Relaxed crystal structures

Mn2PdS4 (Fd-3m), relaxed in r2SCAN:
{"group": "Fd-3m", "origin": 2, "cell": {"a": 9.98}, "sites": [["Mn", "16c", 0, 0, 0], ["Pd", "8b", 0.375, 0.375, 0.375], ["S", "32e", 0.2397, 0.2397, 0.2397]]}

Yb2FeS4 (Fd-3m), relaxed in r2SCAN:
{"group": "Fd-3m", "origin": 2, "cell": {"a": 10.84}, "sites": [["Yb", "16c", 0, 0, 0], ["Fe", "8b", 0.375, 0.375, 0.375], ["S", "32e", 0.2515, 0.2515, 0.2515]]}
